Relaxed point defects in Na2Ge2Se5 (Cmcm)

Each is one defect in a periodic cell, named by the atoms that it adds and removes. Nearby atoms may have rearranged, and its site needn't be the most stable one. Unless it was free, the lattice is the bulk crystal's, which may come from another functional.

Na in place of one Se atom (Ge16Na17Se39, charge -3), relaxed in r2SCAN+rVV10:
72
Lattice="0 -13.304 0 13.4141 0 0 6.707 -6.652 10.9908" pbc="T T T"
Na 1.971 -13.275 0.133
Se 2.058 -4.708 0.746
Se 11.525 -4.735 0.75
Se 4.766 -11.486 0.806
Se 8.712 -11.477 0.779
Ge 6.74 -10.153 0.831
Se 6.546 -4.914 0.914
Se 13.304 -11.236 0.959
Ge 13.479 -3.373 0.987
Na 8.886 -3.359 2.434
Na 4.557 -3.285 2.513
Se 9.712 -7.467 2.612
Se 6.755 -8.705 2.694
Se 3.64 -7.644 2.694
Se 2.936 -13.984 2.848
Se 10.544 -14.025 2.775
Ge 8.635 -12.769 2.775
Ge 4.852 -12.727 2.83
Na 1.986 -10.102 2.808
Ge 2.114 -5.923 2.803
Na 11.2 -10.04 2.87
Ge 11.37 -5.892 2.857
Se 6.727 -14.171 2.962
Se 13.457 -2.166 2.979
Se 13.437 -7.119 3.136
Se 6.808 -4.598 4.442
Se 13.318 -11.249 4.541
Se 2.804 -4.512 4.544
Se 10.722 -4.392 4.543
Ge 6.772 -10.038 4.649
Se 8.776 -11.339 4.696
Se 4.759 -11.31 4.752
Ge 13.344 -3.829 4.833
Na 4.798 -6.575 5.387
Na 11.54 -13.341 5.536
Na 15.216 -13.286 5.527
Na 8.941 -6.609 5.512
Na 14.417 -6.488 5.753
Ge 13.535 -9.436 6.147
Se 4.742 -15.243 6.245
Ge 6.747 -16.564 6.297
Se 8.766 -15.28 6.331
Se 11.101 -8.648 6.415
Se 13.42 -15.369 6.485
Se 6.755 -8.65 6.476
Na 15.583 -16.886 7.969
Na 11.346 -16.817 7.97
Se 13.508 -11.061 8.047
Se 6.763 -12.429 8.119
Se 6.631 -17.96 8.201
Ge 18.274 -13.838 8.169
Se 16.412 -12.488 8.176
Se 17.063 -6.26 8.194
Ge 8.631 -13.876 8.255
Se 10.532 -12.6 8.264
Ge 15.362 -7.952 8.273
Ge 11.467 -7.306 8.345
Na 9.062 -9.918 8.352
Se 13.531 -6.159 8.407
Se 9.645 -5.9 8.45
Na 18.068 -9.945 8.56
Se 13.437 -15.516 9.927
Ge 6.651 -16.546 10.083
Se 18.121 -15.173 10.14
Se 6.806 -8.656 10.104
Se 8.627 -15.218 10.225
Ge 13.417 -10.033 10.165
Se 11.369 -8.742 10.288
Se 15.326 -8.716 10.667
Na 11.383 -13.564 10.947
Na 15.364 -13.382 10.873
Na 18.081 -6.688 10.92

Na in place of one Se atom (Ge16Na17Se39, charge +2, atomic moments summing to 0.7 μB), relaxed in r2SCAN+rVV10:
72
Lattice="0 -13.304 0 13.4141 0 0 6.707 -6.652 10.9908" pbc="T T T"
Na 2.002 -13.083 0.084
Se 11.562 -4.523 0.613
Se 8.807 -11.348 0.679
Se 4.816 -11.375 0.779
Ge 6.794 -10.059 0.794
Se 2.13 -4.634 0.762
Ge 13.582 -3.277 0.752
Se 13.244 -11.238 1.144
Se 6.347 -4.813 1.221
Se 6.777 -14.189 2.612
Se 10.502 -14.187 2.559
Ge 8.684 -12.807 2.58
Na 10.899 -9.812 2.59
Se 13.353 -7.388 2.632
Ge 1.912 -6.074 2.629
Ge 11.549 -5.846 2.566
Se 13.572 -1.846 2.636
Na 2.41 -10.158 2.73
Se 6.838 -8.646 2.692
Se 3.691 -7.497 2.692
Se 9.61 -7.047 2.702
Se 3.006 -13.849 2.83
Ge 4.973 -12.681 2.773
Na 8.733 -3.435 2.866
Na 4.334 -3.276 2.892
Se 8.953 -11.445 4.525
Ge 13.54 -3.219 4.536
Ge 7.006 -10.076 4.571
Se 6.548 -4.65 4.613
Se 15.428 -4.709 4.633
Se 11.5 -4.486 4.56
Se 5.001 -11.344 4.745
Se 13.81 -10.898 4.775
Na 4.968 -7.025 5.226
Na 11.622 -13.152 5.296
Na 13.285 -6.617 5.472
Na 15.582 -13.099 5.586
Na 8.798 -6.462 5.555
Se 8.546 -15.439 6.349
Se 4.577 -15.257 6.425
Se 13.536 -15.212 6.416
Se 7.144 -8.722 6.411
Ge 6.514 -16.673 6.509
Se 11.437 -8.687 6.507
Ge 13.583 -9.787 6.783
Se 17.106 -7.174 7.785
Na 11.224 -16.488 8.139
Se 10.438 -12.721 8.123
Na 4.97 -9.828 8.135
Ge 15.01 -8.05 8.106
Na 15.665 -16.49 8.234
Ge 8.534 -14.026 8.25
Se 6.749 -12.477 8.247
Ge 18.222 -13.816 8.324
Na 9.092 -10.027 8.308
Se 9.715 -5.777 8.324
Se 6.4 -18.071 8.422
Se 16.482 -12.298 8.367
Se 13.272 -11.512 8.432
Ge 11.469 -7.228 8.425
Se 13.579 -6.133 8.359
Se 13.44 -15.345 9.934
Se 6.982 -8.53 9.937
Se 8.6 -15.315 10.25
Ge 6.562 -16.57 10.255
Se 18.044 -15.152 10.29
Se 15.191 -9.008 10.278
Se 11.206 -8.679 10.314
Ge 13.108 -10.111 10.382
Na 18.123 -6.738 10.798
Na 11.31 -13.488 10.952
Na 15.232 -13.173 10.986

Na in place of one Se atom (Ge16Na17Se39, charge -2, atomic moments summing to 0.7 μB), relaxed in r2SCAN+rVV10:
72
Lattice="0 -13.304 0 13.4141 0 0 6.707 -6.652 10.9908" pbc="T T T"
Na 4.639 -6.974 0.029
Na 1.957 -13.319 0.144
Se 8.784 -11.476 0.733
Se 4.812 -11.464 0.809
Ge 6.802 -10.155 0.767
Se 11.58 -4.672 0.77
Se 2.129 -4.742 0.928
Ge 13.579 -3.362 0.925
Se 13.256 -11.33 0.959
Se 6.484 -4.931 1.01
Se 6.818 -8.686 2.613
Se 9.722 -7.403 2.603
Na 8.868 -3.371 2.589
Se 10.547 -14.078 2.74
Ge 8.678 -12.773 2.729
Na 2.091 -10.169 2.704
Na 4.448 -3.302 2.697
Se 13.523 -1.883 2.729
Ge 4.928 -12.684 2.846
Na 11.241 -9.97 2.805
Se 3.662 -7.671 2.761
Ge 11.415 -5.866 2.836
Se 6.771 -14.161 2.911
Se 2.98 -13.884 2.87
Ge 2.101 -5.996 2.985
Se 13.423 -7.183 3.149
Se 6.734 -4.598 4.432
Ge 13.503 -3.565 4.539
Se 8.891 -11.322 4.626
Se 13.445 -11.117 4.575
Ge 6.907 -9.997 4.579
Se 10.806 -4.435 4.608
Se 4.913 -11.277 4.775
Se 16.15 -4.595 4.76
Na 4.803 -6.696 5.331
Na 11.577 -13.305 5.491
Na 8.905 -6.52 5.456
Na 15.295 -13.233 5.556
Na 13.047 -6.17 5.757
Ge 6.67 -16.609 6.316
Se 8.685 -15.331 6.344
Se 4.719 -15.21 6.269
Se 13.478 -15.334 6.393
Ge 13.659 -9.571 6.431
Se 6.977 -8.604 6.396
Se 11.376 -8.507 6.499
Na 15.653 -16.768 7.805
Na 11.284 -16.62 7.952
Se 17.159 -6.792 8.101
Se 6.515 -18.049 8.193
Ge 18.265 -13.831 8.217
Se 16.441 -12.444 8.212
Se 13.363 -11.264 8.151
Ge 15.074 -7.844 8.237
Ge 8.583 -13.962 8.288
Se 10.52 -12.74 8.285
Se 6.769 -12.46 8.265
Na 9.149 -10.009 8.277
Na 18.173 -9.739 8.258
Ge 11.475 -7.212 8.513
Se 9.643 -5.842 8.471
Se 13.496 -5.953 8.573
Se 13.474 -15.49 9.88
Se 6.956 -8.761 9.972
Ge 6.587 -16.631 10.088
Se 18.062 -15.244 10.137
Se 8.589 -15.347 10.229
Ge 13.286 -10.135 10.217
Se 11.299 -8.756 10.336
Se 15.244 -8.846 10.46
Na 15.349 -13.341 10.875
Na 18.173 -6.883 10.939

Na in place of one Ge atom (Ge15Na17Se40, charge -3), relaxed in r2SCAN+rVV10:
72
Lattice="0 -13.304 0 13.4141 0 0 6.707 -6.652 10.9908" pbc="T T T"
Na 1.979 -13.159 0.071
Na 11.437 -13.156 0.066
Se 1.962 -4.634 0.715
Se 11.416 -4.628 0.74
Se 4.71 -11.353 0.831
Se 8.656 -11.368 0.804
Ge 6.692 -10.042 0.93
Ge 13.401 -3.303 0.867
Se 6.72 -4.487 1.09
Se 13.421 -11.112 1.169
Se 13.414 -7.489 2.622
Se 3.791 -7.296 2.602
Se 9.627 -7.311 2.627
Ge 1.878 -6.056 2.632
Ge 11.534 -6.06 2.649
Se 6.704 -14.2 2.717
Se 2.999 -14.098 2.739
Se 10.418 -14.075 2.738
Ge 8.556 -12.757 2.743
Na 4.468 -3.438 2.75
Ge 4.849 -12.764 2.752
Se 6.704 -8.633 2.831
Na 8.958 -3.429 2.759
Se 13.41 -1.95 2.799
Na 2.204 -10.011 3.188
Na 11.252 -9.997 3.207
Se 13.438 -11.619 4.219
Se 6.705 -4.746 4.552
Se 11.418 -4.74 4.634
Se 15.423 -4.734 4.616
Ge 13.417 -3.442 4.639
Se 4.721 -11.408 4.715
Se 8.705 -11.402 4.701
Ge 6.711 -10.085 4.701
Na 11.573 -13.25 5.48
Na 15.291 -13.278 5.469
Na 4.633 -6.744 5.656
Na 8.777 -6.747 5.651
Na 13.422 -9.65 6.099
Se 4.72 -15.308 6.271
Se 8.672 -15.301 6.258
Se 10.823 -8.72 6.294
Se 15.998 -8.695 6.299
Ge 6.7 -16.637 6.362
Se 13.407 -15.458 6.537
Se 6.71 -8.759 6.564
Se 13.41 -6.039 7.847
Se 6.702 -12.437 8.13
Ge 11.425 -7.354 8.078
Ge 15.405 -7.335 8.082
Ge 8.577 -13.879 8.188
Ge 18.245 -13.886 8.198
Se 10.494 -12.626 8.171
Se 16.316 -12.65 8.189
Se 6.709 -17.958 8.3
Na 15.674 -16.5 8.347
Se 13.417 -11.425 8.278
Na 9.079 -9.93 8.302
Na 17.737 -9.939 8.289
Na 11.149 -16.548 8.365
Se 9.735 -5.798 8.366
Se 17.078 -5.764 8.365
Ge 13.424 -9.993 10.038
Se 6.701 -8.55 10.046
Se 13.402 -15.317 10.08
Se 15.388 -8.578 10.147
Ge 6.716 -16.539 10.196
Se 8.702 -15.18 10.167
Se 18.153 -15.176 10.187
Se 11.46 -8.581 10.158
Na 11.565 -13.101 10.861
Na 15.279 -13.134 10.891

Na in place of one Ge atom (Ge15Na17Se40, charge -2, atomic moments summing to 0.6 μB), loosely relaxed in r2SCAN+rVV10:
72
Lattice="0 -13.304 0 13.4141 0 0 6.707 -6.652 10.9908" pbc="T T T"
Se 1.949 -4.651 0.736
Se 11.431 -4.651 0.745
Ge 13.4 -3.31 0.831
Se 4.668 -11.303 0.897
Se 8.681 -11.316 0.86
Ge 6.683 -10.032 0.947
Se 6.724 -4.514 0.916
Se 13.445 -11.37 1.143
Se 6.696 -14.226 2.591
Se 10.43 -14.07 2.742
Ge 8.545 -12.786 2.737
Se 3.822 -7.184 2.676
Se 9.595 -7.21 2.694
Ge 1.871 -5.997 2.702
Ge 11.539 -6.007 2.703
Se 13.408 -1.908 2.723
Se 2.977 -14.093 2.776
Ge 4.847 -12.789 2.761
Se 13.415 -7.463 2.787
Na 4.54 -3.469 2.795
Na 8.906 -3.457 2.784
Se 6.7 -8.646 2.873
Na 2.546 -9.854 3.251
Na 10.908 -9.849 3.287
Se 13.432 -11.257 4.01
Se 11.406 -4.62 4.643
Se 15.427 -4.61 4.64
Ge 13.412 -3.326 4.606
Se 8.652 -11.49 4.736
Ge 6.708 -10.097 4.749
Se 6.71 -4.75 4.676
Se 4.763 -11.49 4.761
Na 11.535 -13.07 5.427
Na 15.292 -13.069 5.456
Na 4.672 -6.788 5.659
Na 8.756 -6.794 5.662
Na 13.428 -9.08 5.835
Se 10.687 -8.88 6.258
Se 16.162 -8.865 6.268
Se 4.706 -15.374 6.413
Se 8.682 -15.365 6.395
Se 13.397 -15.258 6.45
Ge 6.698 -16.679 6.525
Se 6.714 -8.801 6.619
Se 13.421 -6.256 7.463
Se 13.421 -11.258 7.943
Ge 11.397 -7.454 7.966
Ge 15.451 -7.437 7.969
Na 15.548 -16.574 8.238
Se 10.519 -12.677 8.222
Se 6.7 -12.49 8.227
Na 11.217 -16.568 8.256
Ge 8.587 -13.923 8.307
Ge 18.237 -13.939 8.328
Se 16.296 -12.703 8.261
Na 9.023 -10.033 8.349
Se 9.785 -5.825 8.285
Se 17.045 -5.789 8.278
Na 17.791 -10.044 8.361
Se 6.715 -18 8.497
Ge 13.431 -10.012 9.859
Se 6.701 -8.564 10.013
Se 13.388 -15.347 10.068
Se 11.473 -8.605 10.075
Se 15.382 -8.595 10.071
Ge 6.729 -16.516 10.339
Se 8.715 -15.192 10.334
Se 18.16 -15.193 10.367
Na 11.533 -13.159 10.906
Na 15.292 -13.213 10.945
Na 18.014 -19.914 10.953
Na 8.842 -6.651 10.971

Ge in place of one Se atom (Ge17Na16Se39, charge -2), relaxed in r2SCAN+rVV10:
72
Lattice="0 -13.304 0 13.4141 0 0 6.707 -6.652 10.9908" pbc="T T T"
Na 8.724 -6.702 0.033
Na 4.812 -6.489 0.038
Na 2.021 -13.316 0.126
Se 11.126 -4.41 0.599
Se 8.566 -11.427 0.693
Ge 6.629 -10.059 0.85
Se 4.61 -11.351 0.879
Se 1.635 -5.011 0.938
Se 6.903 -4.527 0.937
Ge 13.235 -3.415 0.854
Se 13.384 -11.276 1.024
Ge 11.861 -6.209 2.362
Se 10.435 -14.006 2.66
Ge 8.535 -12.74 2.681
Na 2.226 -9.898 2.691
Se 6.753 -8.658 2.74
Se 9.792 -7.357 2.661
Na 4.485 -3.571 2.736
Na 9.222 -3.524 2.732
Se 13.372 -1.971 2.728
Se 6.678 -14.188 2.768
Se 2.95 -14.089 2.828
Ge 4.812 -12.759 2.81
Na 11.128 -9.956 2.85
Se 4.026 -6.987 2.851
Ge 1.93 -6.059 3.082
Se 13.877 -7.751 3.873
Se 13.152 -11.437 4.492
Se 11.419 -4.81 4.479
Se 6.828 -4.607 4.525
Se 8.695 -11.367 4.635
Ge 6.704 -10.046 4.648
Ge 13.259 -3.375 4.645
Se 4.714 -11.354 4.736
Se 15.437 -4.407 4.803
Na 8.918 -6.707 5.413
Na 11.219 -13.327 5.493
Na 15.192 -13.309 5.471
Na 4.902 -6.594 5.659
Ge 15.372 -8.593 5.761
Se 4.783 -15.24 6.293
Ge 13.372 -9.945 6.269
Ge 6.761 -16.558 6.371
Se 8.758 -15.251 6.396
Se 11.24 -8.743 6.385
Se 13.209 -15.271 6.481
Se 6.776 -8.713 6.514
Ge 15.176 -7.082 7.748
Na 11.088 -16.737 8.095
Na 15.504 -16.478 8.113
Se 16.316 -12.692 8.201
Se 13.396 -11.375 8.186
Ge 11.493 -7.259 8.235
Se 13.263 -5.709 8.2
Se 17.035 -5.74 8.156
Se 6.694 -17.954 8.276
Ge 8.595 -13.868 8.347
Ge 18.266 -13.89 8.253
Se 10.46 -12.549 8.326
Se 6.72 -12.44 8.253
Na 9.072 -9.852 8.303
Se 9.543 -6.05 8.308
Na 17.985 -10.073 8.659
Se 15.506 -8.511 9.729
Se 13.302 -15.323 10.013
Ge 13.582 -9.886 10.013
Se 6.889 -8.655 10.043
Ge 6.727 -16.565 10.175
Se 11.566 -8.602 10.22
Se 8.748 -15.296 10.258
Se 18.203 -15.186 10.255
Na 18.083 -6.682 10.858

Ge in place of one Se atom (Ge17Na16Se39, charge -1, atomic moments summing to 0.6 μB), relaxed in r2SCAN+rVV10:
72
Lattice="0 -13.304 0 13.4141 0 0 6.707 -6.652 10.9908" pbc="T T T"
Na 8.766 -6.699 0.013
Na 4.835 -6.47 0.023
Na 1.973 -13.341 0.102
Se 8.599 -11.386 0.716
Se 11.197 -4.583 0.792
Se 4.639 -11.32 0.864
Ge 6.654 -10.027 0.86
Se 1.651 -5.007 0.883
Se 6.949 -4.528 0.911
Ge 13.261 -3.435 0.9
Se 13.382 -11.288 0.994
Se 10.45 -13.986 2.647
Se 6.687 -14.17 2.743
Ge 8.544 -12.727 2.685
Na 11.107 -10.143 2.746
Na 2.243 -9.908 2.662
Se 9.793 -7.475 2.73
Ge 11.683 -6.131 2.713
Na 4.586 -3.519 2.743
Na 9.121 -3.382 2.747
Se 2.964 -14.065 2.807
Ge 4.823 -12.732 2.792
Se 6.772 -8.63 2.764
Se 3.99 -7.043 2.815
Se 13.377 -1.986 2.761
Ge 1.932 -6.045 3.012
Se 13.762 -7.679 3.723
Se 13.136 -11.439 4.471
Se 6.865 -4.636 4.509
Se 8.71 -11.365 4.644
Se 4.725 -11.338 4.729
Ge 6.723 -10.046 4.663
Se 11.352 -4.692 4.677
Ge 13.31 -3.359 4.691
Se 15.434 -4.465 4.794
Na 11.238 -13.344 5.508
Na 15.218 -13.266 5.461
Na 8.842 -6.756 5.499
Na 4.894 -6.62 5.616
Ge 15.259 -8.533 5.679
Se 4.811 -15.255 6.244
Ge 13.307 -9.927 6.232
Ge 6.786 -16.575 6.354
Se 8.786 -15.272 6.398
Se 11.191 -8.723 6.382
Se 13.274 -15.268 6.517
Se 6.753 -8.725 6.537
Ge 15.176 -7.075 7.722
Se 13.415 -11.354 8.145
Se 17.043 -5.746 8.1
Na 11.087 -16.709 8.207
Na 15.58 -16.46 8.187
Ge 18.285 -13.905 8.203
Se 16.348 -12.681 8.183
Se 6.729 -12.45 8.208
Ge 11.496 -7.26 8.245
Se 13.269 -5.712 8.193
Se 6.698 -17.975 8.252
Ge 8.607 -13.87 8.335
Se 10.47 -12.548 8.32
Na 9.059 -9.859 8.339
Se 9.55 -6.048 8.338
Na 17.967 -10.119 8.591
Se 15.535 -8.526 9.684
Se 13.341 -15.292 10.024
Ge 13.597 -9.884 9.986
Ge 6.723 -16.578 10.144
Se 6.773 -8.708 10.057
Se 18.192 -15.206 10.201
Se 11.586 -8.606 10.223
Se 8.726 -15.286 10.257
Na 18.046 -6.649 10.817

Ge in place of one Na atom (Ge17Na15Se40, charge +3), loosely relaxed in r2SCAN+rVV10:
72
Lattice="0 -13.304 0 13.4141 0 0 6.707 -6.652 10.9908" pbc="T T T"
Na 4.871 -6.653 0
Na 8.93 -6.646 0.011
Ge 1.79 -0.02 0.011
Se 4.812 -10.993 0.628
Se 11.571 -4.585 0.726
Se 13.782 -11.536 0.816
Se 2.08 -4.671 0.814
Se 8.81 -11.288 0.936
Ge 6.898 -9.878 0.919
Se 6.967 -4.747 0.948
Ge 13.568 -3.33 0.992
Se 2.869 -13.901 2.09
Ge 4.853 -12.594 2.32
Se 6.576 -14.18 2.392
Se 13.459 -7.478 2.697
Se 9.711 -7.194 2.719
Ge 11.65 -5.975 2.71
Na 4.589 -3.806 2.654
Se 10.367 -14.079 2.755
Ge 8.47 -12.803 2.755
Na 2.377 -9.816 2.817
Se 3.851 -7.232 2.767
Ge 1.897 -6.036 2.778
Na 9.078 -3.51 2.813
Se 13.404 -1.879 2.821
Se 6.778 -8.626 2.936
Na 10.571 -9.947 3.168
Se 4.474 -11.51 4.432
Se 13.148 -11.028 4.396
Se 6.728 -4.712 4.468
Ge 6.497 -10.211 4.677
Se 11.486 -4.667 4.703
Se 15.463 -4.608 4.689
Ge 13.454 -3.348 4.693
Se 8.421 -11.602 4.818
Na 11.414 -13.307 5.417
Na 8.44 -6.922 5.362
Na 15.19 -13.019 5.632
Na 4.691 -6.65 5.568
Se 15.116 -8.346 6.169
Ge 6.712 -16.598 6.264
Se 4.737 -15.283 6.286
Se 8.718 -15.337 6.252
Ge 13.199 -9.745 6.314
Se 13.468 -15.234 6.49
Se 6.415 -8.939 6.603
Se 11.17 -8.44 6.562
Na 17.257 -10.022 7.805
Se 6.701 -18.093 8.112
Se 13.486 -11.326 8.058
Na 9.103 -10.17 8.141
Na 15.77 -16.445 8.174
Ge 8.603 -13.941 8.187
Se 10.564 -12.754 8.205
Ge 15.17 -7.149 8.236
Se 17.063 -5.867 8.233
Na 11.334 -16.1 8.322
Ge 18.357 -13.986 8.283
Se 16.418 -12.769 8.295
Se 6.759 -12.489 8.293
Se 13.272 -5.776 8.599
Ge 11.552 -7.367 8.684
Se 9.58 -6.045 8.944
Ge 6.866 -16.658 9.955
Se 15.527 -8.671 10.048
Se 8.804 -15.329 10.134
Se 13.684 -15.198 10.057
Ge 13.609 -10.078 10.08
Se 7.107 -8.456 10.131
Se 18.297 -15.391 10.256
Se 11.524 -8.962 10.38
Na 17.879 -6.657 10.987

Ge in place of one Na atom (Ge17Na15Se40, charge +1), loosely relaxed in r2SCAN+rVV10:
72
Lattice="0 -13.304 0 13.4141 0 0 6.707 -6.652 10.9908" pbc="T T T"
Na 4.741 -6.655 0.001
Na 8.616 -6.685 0.018
Se 11.557 -4.607 0.701
Se 13.82 -11.534 0.794
Se 8.703 -11.362 0.845
Se 4.718 -11.345 0.808
Se 2.089 -4.683 0.849
Ge 6.718 -10.049 0.898
Se 6.725 -4.626 0.939
Ge 13.56 -3.333 0.932
Se 6.667 -14.209 2.726
Se 10.443 -14.027 2.743
Ge 4.826 -12.748 2.734
Se 13.415 -7.504 2.696
Se 9.658 -7.214 2.672
Ge 11.605 -5.997 2.663
Na 4.374 -3.436 2.725
Na 9.014 -3.448 2.726
Se 2.904 -14.008 2.79
Ge 8.53 -12.77 2.762
Na 2.441 -10.037 2.756
Se 6.732 -8.639 2.803
Se 3.782 -7.338 2.782
Ge 1.871 -6.078 2.789
Se 13.415 -1.936 2.814
Na 10.787 -9.933 3.054
Se 13.346 -11.162 4.395
Se 6.66 -4.604 4.436
Se 4.664 -11.377 4.694
Se 8.619 -11.429 4.749
Ge 6.654 -10.073 4.684
Se 11.416 -4.694 4.657
Se 15.394 -4.699 4.738
Ge 13.406 -3.395 4.678
Na 11.47 -13.293 5.445
Na 8.595 -6.666 5.454
Na 4.727 -6.627 5.531
Na 15.343 -13.259 5.551
Se 8.671 -15.236 6.217
Se 15.303 -8.485 6.232
Ge 6.68 -16.533 6.272
Se 4.687 -15.241 6.344
Ge 13.349 -9.847 6.285
Se 11.336 -8.557 6.333
Se 13.392 -15.328 6.516
Se 6.63 -8.746 6.563
Na 17.505 -10.023 7.956
Se 6.702 -18.022 8.109
Se 13.454 -11.309 8.146
Na 11.124 -16.483 8.241
Ge 8.587 -13.879 8.182
Se 10.498 -12.619 8.19
Na 9.082 -9.965 8.181
Ge 15.22 -7.173 8.235
Se 17.125 -5.904 8.248
Na 15.715 -16.503 8.253
Se 6.71 -12.463 8.307
Ge 11.521 -7.229 8.32
Se 9.576 -5.961 8.291
Se 13.344 -5.745 8.31
Ge 18.312 -13.972 8.359
Se 16.36 -12.763 8.368
Ge 6.898 -16.663 10.015
Se 13.417 -15.356 10.034
Se 8.836 -15.302 10.095
Ge 13.446 -9.934 10.078
Se 15.419 -8.596 10.138
Se 6.97 -8.524 10.093
Se 11.435 -8.642 10.231
Se 18.312 -15.39 10.308
Ge 8.788 -6.74 10.906
Na 18.106 -6.651 10.989

Ge in place of one Na atom (Ge17Na15Se40, charge +2, atomic moments summing to 0.6 μB), relaxed in r2SCAN+rVV10:
72
Lattice="0 -13.304 0 13.4141 0 0 6.707 -6.652 10.9908" pbc="T T T"
Na 8.682 -6.676 0.006
Ge 2.03 -0.03 0
Se 4.744 -11.25 0.723
Se 11.603 -4.601 0.677
Se 13.853 -11.536 0.829
Se 8.729 -11.345 0.875
Ge 6.773 -9.994 0.888
Se 2.109 -4.698 0.865
Ge 13.603 -3.328 0.943
Se 6.788 -4.675 0.957
Se 2.877 -13.972 2.517
Se 6.638 -14.217 2.609
Ge 4.844 -12.708 2.572
Se 10.425 -14.046 2.743
Se 13.419 -7.482 2.734
Se 9.657 -7.192 2.678
Ge 11.606 -5.983 2.659
Na 4.452 -3.563 2.707
Na 9.024 -3.466 2.733
Ge 8.516 -12.789 2.761
Na 2.424 -9.948 2.795
Se 6.735 -8.657 2.846
Se 3.816 -7.317 2.798
Ge 1.892 -6.08 2.812
Se 13.4 -1.924 2.809
Na 10.69 -9.924 3.091
Se 13.283 -11.108 4.388
Se 6.677 -4.673 4.451
Se 4.595 -11.442 4.594
Se 11.419 -4.661 4.643
Ge 6.598 -10.132 4.693
Se 15.4 -4.658 4.732
Ge 13.407 -3.366 4.694
Se 8.547 -11.501 4.781
Na 11.443 -13.284 5.43
Na 8.542 -6.761 5.446
Na 15.283 -13.168 5.543
Na 4.707 -6.655 5.554
Se 8.673 -15.278 6.222
Se 15.234 -8.42 6.213
Ge 6.682 -16.572 6.26
Se 4.692 -15.278 6.337
Ge 13.3 -9.807 6.29
Se 11.288 -8.5 6.408
Se 13.407 -15.265 6.504
Se 6.548 -8.832 6.596
Na 17.362 -10.031 7.87
Se 6.697 -18.037 8.126
Se 13.455 -11.295 8.124
Na 15.721 -16.472 8.223
Na 11.186 -16.373 8.247
Ge 8.6 -13.888 8.165
Se 10.527 -12.653 8.181
Na 9.114 -10.035 8.158
Ge 15.212 -7.153 8.247
Ge 18.318 -13.98 8.334
Se 16.364 -12.774 8.333
Se 6.719 -12.479 8.268
Se 17.115 -5.885 8.255
Se 13.321 -5.747 8.429
Ge 11.538 -7.272 8.452
Se 9.566 -6.01 8.527
Ge 6.905 -16.661 10.013
Se 13.482 -15.304 10.027
Se 8.835 -15.299 10.092
Ge 13.493 -9.982 10.1
Se 15.448 -8.62 10.113
Se 7.151 -8.46 10.12
Se 18.332 -15.377 10.305
Se 11.454 -8.748 10.287
Na 11.467 -13.309 10.987
Na 18.077 -6.657 10.986
